Relaxed structures: F-43m BeSe(110) on Pmc21 InGaN2(010) [wurtzite (10-10)]

5 cells of BeSe(110) on 5 of InGaN2(010), with [1-1-2] along [10-1]; the film is strained by +1.3% and −4.4% in the plane and +0.6% along its normal. The learned potential PET-MAD placed the film on the substrate, for up to three pairs of terminations. DFT then relaxed up to 6 Å on each side of the interface, with the rest of the substrate held and the rest of the film rigid, and the same atoms of each slab alone.

The interface (50 Be, 40 Ga, 40 In, 80 N and 50 Se atoms), relaxed in r2SCAN+rVV10:
260
Lattice="3.3411 5.4497 0 -13.3645 5.4497 0 0 0 53.76" pbc="T T F"
N -6.681 3.218 6.769
N -3.34 3.218 6.769
N 0.001 3.218 6.769
N -10.022 8.668 6.769
N -6.681 8.668 6.769
In -10.024 5.247 6.995
In -6.683 5.247 6.995
In -3.342 5.247 6.995
In -0.001 5.247 6.995
In -10.024 10.697 6.995
Ga -5.01 2.714 7.608
Ga -1.669 2.714 7.608
Ga -11.692 8.164 7.608
Ga -8.351 8.164 7.608
Ga -5.01 8.164 7.608
N -1.672 0.776 7.81
N -11.695 6.226 7.81
N -8.354 6.226 7.81
N -5.013 6.226 7.81
N -1.672 6.226 7.81
N -8.353 3.503 9.461
N -5.012 3.503 9.461
N -1.671 3.503 9.461
N 1.67 3.503 9.461
N -8.353 8.953 9.461
Ga -11.694 5.433 9.633
Ga -8.353 5.433 9.633
Ga -5.012 5.433 9.633
Ga -1.67 5.433 9.633
Ga 1.671 5.433 9.633
N 0 0.567 10.485
In -6.682 2.741 10.53
In -3.341 2.741 10.53
In 0 2.741 10.53
N -10.023 6.016 10.485
N -6.682 6.016 10.485
N -3.341 6.016 10.485
N 0 6.016 10.485
In -10.023 8.19 10.53
In -6.682 8.19 10.53
N -6.682 3.278 12.632
N -3.341 3.278 12.632
N 0 3.278 12.632
In -10.023 5.449 12.566
In -6.682 5.449 12.566
In -3.341 5.449 12.566
In 0 5.449 12.566
In 3.341 5.449 12.566
N -10.023 8.728 12.632
N -6.682 8.728 12.632
Ga -5.012 2.717 13.541
Ga -1.671 2.717 13.541
Ga -11.694 8.167 13.541
Ga -8.353 8.167 13.541
Ga -5.012 8.167 13.541
N -1.671 0.774 13.64
N -11.694 6.223 13.64
N -8.353 6.223 13.64
N -5.012 6.223 13.64
N -1.671 6.223 13.64
N -8.353 3.499 15.318
N -5.012 3.499 15.318
N -1.671 3.499 15.318
N 1.671 3.499 15.318
N -8.353 8.948 15.318
Ga -11.694 5.442 15.417
Ga -8.353 5.442 15.417
Ga -5.012 5.442 15.417
Ga -1.671 5.442 15.417
Ga 1.671 5.442 15.417
N 0 0.553 16.326
N -10.023 6.003 16.326
N -6.682 6.003 16.326
N -3.341 6.003 16.326
N 0 6.003 16.326
In -3.341 2.724 16.391
In 0 2.724 16.391
In -10.023 8.173 16.391
In -6.682 8.173 16.391
In -3.341 8.173 16.391
In -10.023 5.449 18.415
In -6.682 5.449 18.415
In -3.341 5.449 18.415
In 0 5.449 18.415
In 3.341 5.449 18.415
N -6.682 3.278 18.481
N -3.341 3.278 18.481
N 0 3.278 18.481
N -10.023 8.728 18.481
N -6.682 8.728 18.481
Ga -5.012 2.717 19.39
Ga -1.671 2.717 19.39
Ga -11.694 8.167 19.39
Ga -8.353 8.167 19.39
Ga -5.012 8.167 19.39
N -1.671 0.774 19.488
N -11.694 6.223 19.488
N -8.353 6.223 19.488
N -5.012 6.223 19.488
N -1.671 6.223 19.488
N -8.353 3.499 21.166
N -5.012 3.499 21.166
N -1.671 3.499 21.166
N 1.671 3.499 21.166
N -8.353 8.948 21.166
Ga -11.694 5.442 21.265
Ga -8.353 5.442 21.265
Ga -5.012 5.442 21.265
Ga -1.671 5.442 21.265
Ga 1.671 5.442 21.265
N 0 0.553 22.174
In -3.341 2.724 22.24
In 0 2.724 22.24
N -10.023 6.003 22.174
N -6.682 6.003 22.174
N -3.341 6.003 22.174
N 0 6.003 22.174
In -10.023 8.173 22.24
In -6.682 8.173 22.24
In -3.341 8.173 22.24
In -0.006 0.028 24.272
N -6.67 3.261 24.342
N -3.361 3.302 24.308
N 0.022 3.266 24.337
In -6.708 5.435 24.252
In 0.005 5.43 24.25
In -10.023 5.451 24.274
In -3.34 5.476 24.284
N -6.692 8.732 24.334
N -10.015 8.757 24.309
Ga -1.699 2.72 25.163
Ga -5.009 8.143 25.202
Ga -11.638 8.172 25.225
Ga -8.381 8.173 25.227
N -1.7 0.786 25.343
Ga -4.992 2.705 25.257
N -11.697 6.241 25.312
N -8.349 6.237 25.338
N -5.055 6.2 25.305
N -1.626 6.227 25.32
N -1.728 3.534 26.9
N -8.318 3.524 26.974
N 1.832 3.574 27.017
N -8.434 8.964 27.02
N -4.994 3.415 27.101
Ga -5.013 5.382 27.107
Ga -11.684 5.474 27.125
Ga -8.407 5.466 27.142
Ga -1.732 5.466 27.114
Ga 1.708 5.508 27.142
In 0.038 2.914 27.786
N -3.393 5.945 27.836
N 0.026 0.781 27.895
In -6.694 8.168 27.853
N -10.061 5.94 27.995
N -6.644 6.032 28.03
In -3.385 7.998 28.035
In -3.25 2.683 28.119
N 0.009 5.89 28.221
In -9.984 8.044 28.231
Be -0.215 0.889 29.448
Be -6.815 5.822 29.609
Be -0.309 5.605 29.821
Se -1.257 2.723 30.184
Se -7.032 3.81 30.364
Se -8.246 7.205 30.438
Se -9.859 9.968 30.378
Se -2.254 6.148 30.539
Be -7.95 9.249 30.906
Be -5.352 2.693 31.064
Se 0.718 5.486 32.074
Se -5.289 6.568 32.156
Se -11.432 7.586 32.17
Be -2.061 2.146 32.287
Se -3.849 3.408 32.347
Be 2.478 4.231 32.323
Se -9.9 4.488 32.313
Be -3.377 5.59 32.346
Be -9.504 6.674 32.316
Be -4.791 8.661 32.314
Be -0.379 4.951 34.008
Be -6.37 6.061 34.019
Be 0.957 1.645 34.053
Be -5.071 2.777 34.132
Se -0.912 2.779 34.061
Se -6.938 3.886 34.068
Se -2.229 6.077 34.14
Se -8.267 7.154 34.085
Be -7.777 9.31 34.127
Se -9.656 10.387 34.067
Be -2.061 2.218 35.908
Be -8.075 3.308 35.908
Se -3.933 3.328 35.908
Se -9.947 4.418 35.908
Be 2.617 4.398 35.908
Be -3.397 5.488 35.908
Se 0.745 5.508 35.908
Be -9.411 6.578 35.908
Se -5.269 6.598 35.908
Se -11.283 7.688 35.908
Be 0.946 1.673 37.742
Be -5.068 2.763 37.742
Se -0.926 2.783 37.741
Se -6.94 3.873 37.741
Be -0.39 4.943 37.742
Be -6.404 6.033 37.742
Se -2.262 6.053 37.741
Se -8.276 7.143 37.741
Be -7.741 9.303 37.742
Se -9.613 10.412 37.741
Be -2.061 2.218 39.575
Be -8.075 3.308 39.575
Se -3.933 3.328 39.575
Se -9.947 4.418 39.575
Be 2.617 4.398 39.575
Be -3.397 5.488 39.575
Se 0.745 5.508 39.575
Be -9.411 6.578 39.575
Se -5.269 6.598 39.575
Se -11.283 7.688 39.575
Be 0.946 1.673 41.409
Be -5.068 2.763 41.409
Se -0.926 2.783 41.409
Se -6.94 3.873 41.409
Be -0.39 4.943 41.409
Be -6.404 6.033 41.409
Se -2.262 6.053 41.409
Se -8.276 7.143 41.409
Be -7.741 9.303 41.409
Se -9.613 10.412 41.409
Be -2.066 2.213 43.216
Be -8.08 3.303 43.216
Se -3.939 3.32 43.242
Se -9.953 4.41 43.242
Be 2.612 4.393 43.216
Be -3.402 5.482 43.216
Se 0.739 5.5 43.242
Be -9.416 6.572 43.216
Se -5.275 6.59 43.242
Se -11.29 7.68 43.242
Se -0.922 2.781 45.049
Se -6.936 3.871 45.049
Se -2.258 6.051 45.049
Se -8.272 7.141 45.049
Se -9.609 10.411 45.049
Be 0.955 1.678 45.121
Be -5.059 2.768 45.121
Be -0.381 4.948 45.121
Be -6.395 6.038 45.121
Be -7.732 9.308 45.121
Be -2.4 2.059 46.452
Be 2.278 4.239 46.452
Be -3.736 5.329 46.452
Be -9.75 6.418 46.452
Be -5.073 8.598 46.452
Se -4.017 3.294 47.019
Se -10.031 4.384 47.019
Se 0.661 5.474 47.019
Se -5.353 6.564 47.019
Se -11.367 7.654 47.019

The strained slab of F-43m BeSe(110) alone (50 Be and 50 Se atoms), relaxed in r2SCAN+rVV10:
100
Lattice="3.3411 5.4497 0 -13.3645 5.4497 0 0 0 30.24" pbc="T T F"
Se -1.008 2.763 6.749
Se -7.023 3.853 6.749
Se -2.345 6.033 6.749
Se -8.359 7.123 6.749
Se -9.695 10.393 6.749
Be 0.62 1.533 7.31
Be -5.395 2.623 7.31
Be -0.717 4.803 7.31
Be -6.731 5.893 7.31
Be -8.068 9.163 7.31
Be -2.056 2.231 8.645
Be -8.07 3.321 8.644
Be 2.621 4.411 8.644
Be -3.393 5.501 8.645
Be -9.407 6.591 8.644
Se -3.931 3.337 8.724
Se -9.945 4.427 8.724
Se 0.746 5.517 8.724
Se -5.268 6.607 8.724
Se -11.282 7.697 8.724
Se -0.937 2.783 10.53
Se -6.951 3.873 10.53
Se -2.273 6.053 10.53
Se -8.287 7.143 10.53
Se -9.624 10.412 10.53
Be 0.94 1.676 10.56
Be -5.074 2.766 10.56
Be -0.397 4.946 10.56
Be -6.411 6.036 10.56
Be -7.747 9.306 10.56
Be -2.062 2.225 12.37
Be -8.076 3.315 12.37
Se -3.934 3.335 12.37
Se -9.948 4.425 12.37
Be 2.615 4.405 12.37
Be -3.399 5.495 12.37
Se 0.744 5.515 12.37
Be -9.413 6.585 12.37
Se -5.271 6.605 12.37
Se -11.285 7.694 12.37
Be 0.945 1.68 14.204
Be -5.069 2.77 14.204
Se -0.927 2.79 14.204
Se -6.941 3.88 14.204
Be -0.392 4.95 14.204
Be -6.406 6.04 14.204
Se -2.264 6.059 14.204
Se -8.278 7.149 14.204
Be -7.742 9.31 14.204
Se -9.614 10.419 14.204
Be -2.062 2.225 16.038
Be -8.076 3.315 16.038
Se -3.934 3.335 16.038
Se -9.948 4.425 16.038
Be 2.615 4.405 16.038
Be -3.399 5.495 16.038
Se 0.744 5.515 16.038
Be -9.413 6.585 16.038
Se -5.271 6.605 16.038
Se -11.285 7.694 16.038
Be 0.945 1.68 17.872
Be -5.069 2.77 17.872
Se -0.927 2.79 17.872
Se -6.941 3.88 17.872
Be -0.392 4.95 17.872
Be -6.406 6.04 17.872
Se -2.264 6.059 17.872
Se -8.278 7.149 17.872
Be -7.742 9.31 17.872
Se -9.614 10.419 17.872
Be -2.067 2.22 19.679
Be -8.081 3.309 19.679
Se -3.94 3.327 19.705
Se -9.954 4.417 19.705
Be 2.61 4.399 19.679
Be -3.404 5.489 19.679
Se 0.737 5.507 19.705
Be -9.418 6.579 19.679
Se -5.277 6.597 19.705
Se -11.291 7.687 19.705
Se -0.923 2.788 21.512
Se -6.937 3.878 21.512
Se -2.26 6.058 21.512
Se -8.274 7.148 21.512
Se -9.61 10.418 21.512
Be 0.954 1.685 21.584
Be -5.06 2.775 21.584
Be -0.382 4.955 21.584
Be -6.396 6.045 21.584
Be -7.733 9.315 21.584
Be -2.401 2.066 22.915
Be 2.276 4.245 22.915
Be -3.738 5.335 22.915
Be -9.752 6.425 22.915
Be -5.074 8.605 22.915
Se -4.018 3.301 23.482
Se -10.032 4.391 23.482
Se 0.659 5.481 23.482
Se -5.355 6.571 23.482
Se -11.369 7.661 23.482

The interface (50 Be, 40 Ga, 40 In, 80 N and 50 Se atoms), relaxed in r2SCAN+rVV10:
260
Lattice="3.3411 5.4497 0 -13.3645 5.4497 0 0 0 53.76" pbc="T T F"
N -8.353 3.511 6.617
N -5.012 3.511 6.617
N -1.671 3.511 6.617
N 1.67 3.511 6.617
N -8.353 8.96 6.617
Ga -11.697 5.277 6.982
Ga -8.356 5.277 6.982
Ga -5.015 5.277 6.982
Ga -1.674 5.277 6.982
Ga 1.668 5.277 6.982
N -0.003 0.595 7.566
In -6.681 2.744 7.564
In -3.34 2.744 7.564
In 0.001 2.744 7.564
N -10.026 6.044 7.566
N -6.685 6.044 7.566
N -3.344 6.044 7.566
N -0.003 6.044 7.566
In -10.023 8.194 7.564
In -6.681 8.194 7.564
N -6.684 3.261 9.727
N -3.343 3.261 9.727
N -0.002 3.261 9.727
In -10.026 5.421 9.717
In -6.685 5.421 9.717
In -3.344 5.421 9.717
In -0.003 5.421 9.717
N -10.025 8.711 9.727
N -6.684 8.711 9.727
In -10.026 10.87 9.717
Ga -5.013 2.728 10.63
Ga -1.671 2.728 10.63
Ga 1.67 2.728 10.63
Ga -8.354 8.178 10.63
Ga -5.013 8.178 10.63
N -1.673 0.78 10.74
N -11.696 6.23 10.74
N -8.355 6.23 10.74
N -5.014 6.23 10.74
N -1.673 6.23 10.74
N -8.353 3.499 12.419
N -5.012 3.499 12.419
N -1.671 3.499 12.419
N 1.671 3.499 12.419
N -8.353 8.948 12.419
Ga -11.694 5.442 12.517
Ga -8.353 5.442 12.517
Ga -5.012 5.442 12.517
Ga -1.671 5.442 12.517
Ga 1.671 5.442 12.517
N 0 0.553 13.426
N -10.023 6.003 13.426
N -6.682 6.003 13.426
N -3.341 6.003 13.426
N 0 6.003 13.426
In -3.341 2.724 13.492
In 0 2.724 13.492
In -10.023 8.173 13.492
In -6.682 8.173 13.492
In -3.341 8.173 13.492
In -10.023 5.449 15.516
In -6.682 5.449 15.516
In -3.341 5.449 15.516
In 0 5.449 15.516
In 3.341 5.449 15.516
N -6.682 3.278 15.582
N -3.341 3.278 15.582
N 0 3.278 15.582
N -10.023 8.728 15.582
N -6.682 8.728 15.582
Ga -5.012 2.717 16.491
Ga -1.671 2.717 16.491
Ga -11.694 8.167 16.491
Ga -8.353 8.167 16.491
Ga -5.012 8.167 16.491
N -1.671 0.774 16.589
N -11.694 6.223 16.589
N -8.353 6.223 16.589
N -5.012 6.223 16.589
N -1.671 6.223 16.589
N -8.353 3.499 18.267
N -5.012 3.499 18.267
N -1.671 3.499 18.267
N 1.671 3.499 18.267
N -8.353 8.948 18.267
Ga -11.694 5.442 18.366
Ga -8.353 5.442 18.366
Ga -5.012 5.442 18.366
Ga -1.671 5.442 18.366
Ga 1.671 5.442 18.366
N 0 0.553 19.275
In -3.341 2.724 19.341
In 0 2.724 19.341
N -10.023 6.003 19.275
N -6.682 6.003 19.275
N -3.341 6.003 19.275
N 0 6.003 19.275
In -10.023 8.173 19.341
In -6.682 8.173 19.341
In -3.341 8.173 19.341
N -6.682 3.278 21.43
N -3.341 3.278 21.43
N 0 3.278 21.43
In -10.023 5.449 21.364
In -6.682 5.449 21.364
In -3.341 5.449 21.364
In 0 5.449 21.364
In 3.341 5.449 21.364
N -10.023 8.728 21.43
N -6.682 8.728 21.43
Ga -5.012 2.717 22.339
Ga -1.671 2.717 22.339
Ga -11.694 8.167 22.339
Ga -8.353 8.167 22.339
Ga -5.012 8.167 22.339
N -1.671 0.774 22.438
N -11.694 6.223 22.438
N -8.353 6.223 22.438
N -5.012 6.223 22.438
N -1.671 6.223 22.438
N -8.35 3.498 24.108
N -5.006 3.517 24.113
N -1.669 3.491 24.121
N 1.682 3.5 24.12
N -8.371 8.958 24.111
Ga -11.689 5.45 24.217
Ga -8.351 5.442 24.207
Ga -1.665 5.441 24.213
Ga 1.655 5.448 24.218
Ga -5.016 5.464 24.235
N -0.003 0.547 25.083
In -3.35 2.676 25.14
N -10.002 6.011 25.115
N -6.72 5.98 25.146
N -3.319 6.029 25.079
In -6.695 8.134 25.11
In -6.673 2.744 25.174
In 0.017 2.711 25.163
N -0.015 5.97 25.159
In -10.022 8.165 25.199
In -3.336 5.448 27.172
In 3.245 5.386 27.162
In -9.941 5.463 27.211
N -6.697 8.768 27.177
N -3.345 3.307 27.254
N 0.036 3.302 27.285
N -6.667 3.404 27.305
In -6.737 5.546 27.337
In -0.017 5.452 27.347
N -10.056 8.685 27.365
Ga -1.658 2.59 27.842
Ga -5.015 8.096 27.822
N -4.976 6.321 27.993
Ga -5.011 2.718 28.095
N -11.717 6.098 28.054
N -1.656 0.822 28.191
Ga -11.731 8.011 28.163
Ga -8.318 8.209 28.164
N -1.75 6.262 28.274
N -8.43 6.319 28.486
Be -11.708 5.591 29.563
Be -1.703 6.115 29.904
Be -8.219 6.309 30.122
Se -7.479 9.261 30.27
Se -0.164 4.818 30.536
Se -4.88 2.747 30.56
Se -12.138 7.388 30.588
Se -6.228 5.847 30.661
Be -0.609 2.859 31.085
Be -6.576 3.866 31.157
Se -9.302 6.443 32.219
Se -3.228 5.442 32.292
Se -10.51 9.85 32.342
Be -9.907 4.332 32.404
Be 0.928 5.326 32.434
Se -1.986 2.08 32.465
Be -3.735 3.36 32.475
Be -5.151 6.399 32.481
Be -11.027 7.768 32.48
Se -4.73 8.59 32.458
Se -4.966 2.671 34.205
Se -0.287 4.848 34.236
Be -2.172 5.941 34.168
Se -12.268 7.045 34.215
Be -8.183 7.016 34.156
Se -7.664 9.188 34.211
Be -9.528 10.335 34.202
Be -0.779 2.693 34.273
Be -6.845 3.765 34.261
Se -6.322 5.911 34.271
Se -1.956 2.121 36.052
Be -3.828 3.23 36.052
Be -9.842 4.32 36.052
Se -3.293 5.39 36.052
Be 0.849 5.41 36.052
Se -9.307 6.48 36.052
Be -5.165 6.5 36.052
Be -11.179 7.59 36.052
Se -4.629 8.66 36.052
Se -10.643 9.75 36.052
Se -4.963 2.666 37.886
Be -0.821 2.685 37.886
Be -6.835 3.775 37.886
Se -0.286 4.845 37.886
Se -6.3 5.935 37.886
Be -2.158 5.955 37.886
Se -12.314 7.025 37.886
Be -8.172 7.045 37.886
Se -7.636 9.205 37.886
Be -9.508 10.315 37.886
Se -1.956 2.121 39.72
Be -3.828 3.23 39.72
Be -9.842 4.32 39.72
Se -3.293 5.39 39.72
Be 0.849 5.41 39.72
Se -9.307 6.48 39.72
Be -5.165 6.5 39.72
Be -11.179 7.59 39.72
Se -4.629 8.66 39.72
Se -10.643 9.75 39.72
Se -4.963 2.666 41.553
Be -0.821 2.685 41.553
Be -6.835 3.775 41.553
Se -0.286 4.845 41.553
Se -6.3 5.935 41.553
Be -2.158 5.955 41.553
Se -12.314 7.025 41.553
Be -8.172 7.045 41.553
Se -7.636 9.205 41.553
Be -9.508 10.315 41.553
Se -1.95 2.128 43.387
Be -3.823 3.236 43.36
Be -9.837 4.326 43.36
Se -3.287 5.398 43.387
Be 0.854 5.416 43.36
Se -9.301 6.488 43.387
Be -5.16 6.505 43.36
Be -11.174 7.595 43.36
Se -4.623 8.668 43.387
Se -10.637 9.758 43.387
Se -4.967 2.667 45.194
Se -0.29 4.847 45.194
Se -6.304 5.937 45.194
Se -12.318 7.027 45.194
Se -7.64 9.207 45.194
Be -0.831 2.68 45.266
Be -6.845 3.77 45.266
Be -2.167 5.95 45.266
Be -8.181 7.04 45.266
Be -9.517 10.31 45.266
Be -3.489 3.39 46.596
Be -9.503 4.48 46.596
Be 1.188 5.569 46.596
Be -4.826 6.66 46.596
Be -10.84 7.749 46.596
Se -1.872 2.154 47.163
Se -7.886 3.244 47.163
Se -3.209 5.424 47.163
Se -9.223 6.514 47.163
Se -10.559 9.784 47.163
